Relaxed crystal structures

BaGe6 (Cmcm), relaxed in r2SCAN+rVV10:
{"group": "Cmcm", "cell": {"a": 4.753, "b": 10.776, "c": 12.419}, "sites": [["Ba", "4c", 0, 0.2293, 0.25], ["Ge", "8f", 0, 0.055, 0.6469], ["Ge", "8f", 0, 0.2508, 0.5371], ["Ge", "8f", 0, 0.4753, 0.5994]]}

BaInGe5 (Cmc21), relaxed in r2SCAN+rVV10:
{"group": "Cmc2_1", "cell": {"a": 4.611, "b": 11.197, "c": 13.065}, "sites": [["Ba", "4a", 0, 0.219, 0.25], ["Ge", "4a", 0, 0.0666, 0.6595], ["Ge", "4a", 0, 0.0642, 0.8539], ["Ge", "4a", 0, 0.2441, 0.5447], ["Ge", "4a", 0, 0.2586, 0.9597], ["In", "4a", 0, 0.476, 0.5941], ["Ge", "4a", 0, 0.4728, 0.8939]]}

BaSn2Ge4 (Cmcm), relaxed in r2SCAN+rVV10:
{"group": "Cmcm", "cell": {"a": 4.934, "b": 11.328, "c": 12.672}, "sites": [["Ba", "4c", 0, 0.2218, 0.25], ["Ge", "8f", 0, 0.0675, 0.6508], ["Ge", "8f", 0, 0.2452, 0.5327], ["Sn", "8f", 0, 0.4705, 0.6112]]}

KBaGe6 (P-6m2), relaxed in r2SCAN+rVV10:
{"group": "P-6m2", "cell": {"a": 6.887, "c": 4.963}, "sites": [["Ba", "1d", "1/3", "2/3", 0.5], ["K", "1e", "2/3", "1/3", 0], ["Ge", "3j", 0.1252, 0.8748, 0], ["Ge", "3k", 0.8744, 0.1256, 0.5]]}

Ba2Ge3Te (Cmcm), relaxed in r2SCAN+rVV10:
{"group": "Cmcm", "cell": {"a": 6.915, "b": 21.832, "c": 4.932}, "sites": [["Ba", "4c", 0, 0.1845, 0.25], ["Ba", "4c", 0, 0.4091, 0.25], ["Te", "4c", 0, 0.7049, 0.25], ["Ge", "4c", 0, 0.9311, 0.25], ["Ge", "8g", 0.1896, 0.035, 0.25]]}

KBaGe3Te (Cmcm), relaxed in r2SCAN+rVV10:
{"group": "Cmcm", "cell": {"a": 6.959, "b": 21.781, "c": 5.008}, "sites": [["Ba", "4c", 0, 0.1912, 0.25], ["K", "4c", 0, 0.4053, 0.25], ["Te", "4c", 0, 0.702, 0.25], ["Ge", "4c", 0, 0.93, 0.25], ["Ge", "8g", 0.1851, 0.0324, 0.25]]}

NaBaGe3Te (Cmcm), relaxed in r2SCAN+rVV10:
{"group": "Cmcm", "cell": {"a": 6.778, "b": 21.228, "c": 4.869}, "sites": [["Ba", "4c", 0, 0.192, 0.25], ["Na", "4c", 0, 0.4038, 0.25], ["Te", "4c", 0, 0.6924, 0.25], ["Ge", "4c", 0, 0.927, 0.25], ["Ge", "8g", 0.2006, 0.0306, 0.25]]}

Ba2Ge3Te (P21/m), relaxed in r2SCAN+rVV10:
{"group": "P2_1/m", "cell": {"a": 8.545, "b": 4.897, "c": 11.268, "beta": 109.84}, "sites": [["Ba", "2e", 0.8551, 0.25, 0.2897], ["Ba", "2e", 0.6765, 0.25, 0.6699], ["Te", "2e", 0.2513, 0.25, 0.5302], ["Ge", "2e", 0.131, 0.25, 0.1258], ["Ge", "2e", 0.0557, 0.25, 0.8902], ["Ge", "2e", 0.8053, 0.25, -0.0162]]}

Ba2Ge3Te (P21/m), relaxed in PBEsol:
{"group": "P2_1/m", "cell": {"a": 8.764, "b": 4.692, "c": 11.107, "beta": 108.52}, "sites": [["Ba", "2e", 0.877, 0.25, 0.3036], ["Ba", "2e", 0.6662, 0.25, 0.6779], ["Te", "2e", 0.258, 0.25, 0.5266], ["Ge", "2e", 0.133, 0.25, 0.1256], ["Ge", "2e", 0.0479, 0.25, 0.8813], ["Ge", "2e", 0.8073, 0.25, 0.9925]]}

BaGe4Si2 (Cmcm), relaxed in r2SCAN+rVV10:
{"group": "Cmcm", "cell": {"a": 4.672, "b": 10.611, "c": 12.299}, "sites": [["Ba", "4c", 0, 0.2314, 0.25], ["Ge", "8f", 0, 0.0528, 0.6451], ["Ge", "8f", 0, 0.2548, 0.5387], ["Si", "8f", 0, 0.4784, 0.5957]]}
